Relaxed structures: Pnma PdSi(011) on P63mc InN(10-10)

1 cell of PdSi(011) on 2 of InN(10-10), with [100] along [0001]; the film is strained by +2.2% and +0.7% in the plane and −1.4% along its normal. The learned potential PET-MAD placed the film on the substrate, for up to three pairs of terminations. DFT then relaxed up to 6 Å on each side of the interface, with the rest of the substrate held and the rest of the film rigid, and the same atoms of each slab alone.

The interface (32 In, 32 N, 16 Pd and 16 Si atoms), relaxed in r2SCAN+rVV10:
96
Lattice="0 5.723 0 -7.0808 0 0 0 0 48" pbc="T T F"
N -5.312 3.538 6.822
N -1.771 3.538 6.822
In -5.313 5.551 7.111
In -1.772 5.551 7.111
N -3.542 0.724 7.837
N -0.002 0.724 7.837
In -3.541 2.881 7.753
In 0 2.881 7.753
N -3.541 3.559 9.87
N -0.001 3.559 9.87
In -3.542 5.714 9.938
In -0.001 5.714 9.938
N -5.312 0.715 10.898
N -1.772 0.715 10.898
In -5.311 2.888 10.888
In -1.771 2.888 10.888
In -5.311 0.011 12.943
In -1.77 0.011 12.943
N -5.311 3.566 12.943
N -1.77 3.566 12.943
N -3.54 0.705 13.965
N 0 0.705 13.965
In -3.54 2.872 13.965
In 0 2.872 13.965
In -3.54 0.011 16.009
In 0 0.011 16.009
N -3.54 3.566 16.009
N 0 3.566 16.009
N -5.311 0.705 17.031
N -1.77 0.705 17.031
In -5.311 2.872 17.031
In -1.77 2.872 17.031
In -5.311 0.011 19.076
In -1.77 0.011 19.076
N -5.311 3.566 19.076
N -1.77 3.566 19.076
N -3.54 0.705 20.098
N 0 0.705 20.098
In -3.54 2.872 20.098
In 0 2.872 20.098
In -3.54 0.011 22.142
In 0 0.011 22.142
N -3.54 3.566 22.142
N 0 3.566 22.142
N -5.311 0.705 23.164
N -1.77 0.705 23.164
In -5.311 2.872 23.164
In -1.77 2.872 23.164
N -5.285 3.546 25.213
N -1.748 3.549 25.219
In -5.307 5.712 25.192
In -1.77 5.715 25.184
N -3.537 0.693 26.207
N -0.003 0.685 26.203
In -7.054 2.851 26.242
In -3.516 2.859 26.252
In -3.526 5.695 28.213
In -0.041 5.686 28.207
N -6.976 3.518 28.292
N -3.501 3.538 28.304
N -5.335 0.538 29.214
N -1.791 0.862 29.217
In -1.695 3.114 29.446
In -5.237 2.805 29.463
Si -1.821 0.551 30.926
Si -5.388 5.709 30.878
Pd -0.456 4.458 31.697
Pd -3.996 1.7 31.858
Pd -3.301 4.57 31.858
Pd -6.836 1.562 32.035
Si -5.418 3.523 32.541
Si -1.864 2.634 32.596
Si -6.87 5.508 33.833
Si -3.328 0.542 33.863
Pd -5.411 1.631 34.545
Pd -1.88 4.43 34.5
Pd -1.268 1.584 34.828
Pd -4.81 4.477 34.809
Si -3.355 2.649 35.606
Si -6.896 3.409 35.596
Si -4.936 0.592 36.699
Si -1.398 5.454 36.7
Pd -7.049 1.591 37.461
Pd -3.512 4.453 37.466
Pd -2.854 1.559 37.74
Pd -6.395 4.482 37.735
Si -4.984 2.607 38.474
Si -1.443 3.439 38.475
Si -6.427 0.556 39.693
Si -2.885 5.489 39.699
Pd -1.45 1.672 40.242
Pd -4.991 4.377 40.24
Pd -4.286 1.605 40.525
Pd -0.744 4.441 40.525
Si -6.426 2.571 41.23
Si -2.887 3.474 41.227

The strained slab of Pnma PdSi(011) alone (16 Pd and 16 Si atoms), relaxed in r2SCAN+rVV10:
32
Lattice="0 5.723 0 -7.0808 0 0 0 0 24" pbc="T T F"
Si -1.847 0.571 6.833
Si -5.387 5.427 6.833
Pd -3.969 1.537 7.636
Pd -0.428 4.46 7.636
Pd -6.79 1.508 7.854
Pd -3.249 4.489 7.854
Si -1.82 2.593 8.389
Si -5.361 3.404 8.389
Si -3.253 0.521 9.671
Si -6.793 5.475 9.671
Pd -5.356 1.589 10.385
Pd -1.816 4.407 10.385
Pd -1.204 1.563 10.649
Pd -4.744 4.433 10.65
Si -3.292 2.607 11.435
Si -6.834 3.389 11.431
Si -4.868 0.568 12.545
Si -1.331 5.429 12.546
Pd -6.982 1.566 13.307
Pd -3.444 4.429 13.312
Pd -2.786 1.534 13.586
Pd -6.327 4.457 13.581
Si -4.916 2.582 14.319
Si -1.375 3.415 14.32
Si -6.359 0.532 15.538
Si -2.817 5.465 15.545
Pd -1.382 1.648 16.088
Pd -4.923 4.352 16.086
Pd -4.218 1.58 16.37
Pd -0.676 4.416 16.37
Si -6.358 2.547 17.076
Si -2.819 3.45 17.073
